Relaxed structures: Fm-3m HoTe(100) on R-3m CuAlO2(11-20)

3 cells of HoTe(100) on 2 of CuAlO2(11-20), with [001] along [1-10-1]; the film is strained by +3.5% and −3.6% in the plane and +0.4% along its normal. The learned potential PET-MAD placed the film on the substrate, for up to three pairs of terminations. DFT then relaxed up to 6 Å on each side of the interface, with the rest of the substrate held and the rest of the film rigid, and the same atoms of each slab alone.

The interface (26 Al, 26 Cu, 12 Ho, 52 O and 12 Te atoms), relaxed in r2SCAN+rVV10:
128
Lattice="1.6364 5.6484 0 -9.8183 0 0 0 0 43.2" pbc="T T F"
O -5.091 1.855 6.596
O -0.182 1.855 6.596
O -7.998 3.781 6.592
O -3.089 3.781 6.592
Cu -8.181 5.642 6.654
Cu -3.272 5.642 6.654
Al -6.545 2.819 6.843
Al -1.636 2.819 6.843
Al -4.092 2.822 7.925
Al 0.817 2.822 7.925
O -7.417 1.834 8.079
O -2.507 1.834 8.079
O -5.675 3.81 8.077
O -0.766 3.81 8.077
Cu -5.729 5.646 8.121
Cu -0.82 5.646 8.121
O -4.924 1.864 9.457
O -0.014 1.864 9.457
Al -6.547 2.824 9.523
Al -1.637 2.824 9.523
O -8.169 3.783 9.456
O -3.26 3.783 9.456
Cu -8.181 5.648 9.466
Cu -3.271 5.648 9.466
Cu -7.363 0 10.904
Cu -2.454 0 10.904
O -7.367 1.856 10.905
O -2.458 1.856 10.905
Al -4.092 2.825 10.871
Al 0.817 2.825 10.871
O -5.725 3.791 10.904
O -0.816 3.791 10.904
Cu -4.909 0 12.313
Cu 0 0 12.313
O -4.909 1.862 12.313
O 0 1.862 12.313
Al -6.546 2.824 12.313
Al -1.636 2.824 12.313
O -8.182 3.786 12.313
O -3.273 3.786 12.313
Cu -7.364 0 13.731
Cu -2.455 0 13.731
O -7.364 1.862 13.731
O -2.455 1.862 13.731
Al -4.091 2.824 13.731
Al 0.818 2.824 13.731
O -5.727 3.786 13.731
O -0.818 3.786 13.731
Cu -4.909 0 15.148
Cu 0 0 15.148
O -4.909 1.862 15.148
O 0 1.862 15.148
Al -6.546 2.824 15.148
Al -1.636 2.824 15.148
O -8.182 3.786 15.148
O -3.273 3.786 15.148
Cu -7.364 0 16.565
Cu -2.455 0 16.565
O -7.364 1.862 16.565
O -2.455 1.862 16.565
Al -4.091 2.824 16.565
Al 0.818 2.824 16.565
O -5.727 3.786 16.565
O -0.818 3.786 16.565
Cu -4.909 0 17.982
Cu 0 0 17.982
O -4.909 1.862 17.982
O 0 1.862 17.982
Al -6.546 2.824 17.982
Al -1.636 2.824 17.982
O -8.182 3.786 17.982
O -3.273 3.786 17.982
Cu -2.455 -0.001 19.396
O -7.364 1.856 19.399
O -2.458 1.858 19.395
Al -4.091 2.822 19.406
Al 0.817 2.821 19.402
O -5.728 3.785 19.41
O -0.818 3.79 19.395
Cu -5.728 5.645 19.406
O -4.916 1.856 20.841
O -0.002 1.858 20.807
Al -6.545 2.813 20.807
Al -1.638 2.822 20.796
O -8.171 3.778 20.839
O -3.279 3.781 20.823
Cu -8.176 5.644 20.844
Cu -3.281 5.641 20.849
Cu -2.446 0.002 22.205
O -7.369 1.826 22.225
O -2.475 1.85 22.222
Al -8.991 2.808 22.248
O -0.794 3.802 22.208
Al -4.103 2.82 22.269
O -5.738 3.756 22.277
Cu -5.744 5.615 22.278
O -0.002 1.861 23.584
Al -6.563 2.74 23.591
Al -1.629 2.843 23.562
O -3.292 3.752 23.629
O -8.091 3.732 23.74
Cu -8.059 5.639 23.744
Cu -3.37 5.615 23.716
O -4.974 1.857 23.765
Ho -3.658 2.48 25.518
Ho 0.497 2.969 25.468
Te -6.469 2.915 26.641
Te -0.729 0.464 26.697
Te -2.817 5.16 26.715
Ho -7.454 0.114 27.011
Ho -0.638 0.961 29.63
Ho -6.705 2.904 29.622
Ho -2.852 4.788 29.669
Te -3.657 1.964 29.945
Te -7.48 0.066 30.023
Te 0.124 3.797 29.968
Te -0.671 0.998 32.697
Te -6.671 2.881 32.697
Te -2.853 4.764 32.697
Ho -7.485 0.053 33.309
Ho -3.666 1.935 33.309
Ho 0.152 3.818 33.309
Ho -0.668 0.997 35.675
Ho -6.668 2.88 35.675
Ho -2.849 4.763 35.675
Te -7.485 0.056 36.419
Te -3.667 1.939 36.419
Te 0.152 3.822 36.419

The strained slab of Fm-3m HoTe(100) alone (12 Ho and 12 Te atoms), relaxed in r2SCAN+rVV10:
24
Lattice="1.6364 5.6484 0 -9.8183 0 0 0 0 24" pbc="T T F"
Te -0.639 0.925 6.985
Te -6.642 2.81 6.978
Te -2.817 4.689 6.979
Ho -3.645 1.868 7.729
Ho 0.178 3.749 7.727
Ho -5.816 5.632 7.729
Ho -0.64 0.925 10.067
Ho -6.634 2.804 10.063
Ho -2.828 4.693 10.063
Te -3.639 1.866 10.719
Te 0.177 3.75 10.716
Te -5.826 5.632 10.72
Te -0.656 0.925 13.34
Te -6.656 2.808 13.34
Te -2.838 4.691 13.34
Ho -3.652 1.863 13.952
Ho 0.166 3.745 13.952
Ho -5.834 5.628 13.952
Ho -0.653 0.924 16.317
Ho -6.653 2.807 16.317
Ho -2.835 4.69 16.317
Te -3.652 1.866 17.062
Te 0.166 3.749 17.062
Te -5.834 5.632 17.062
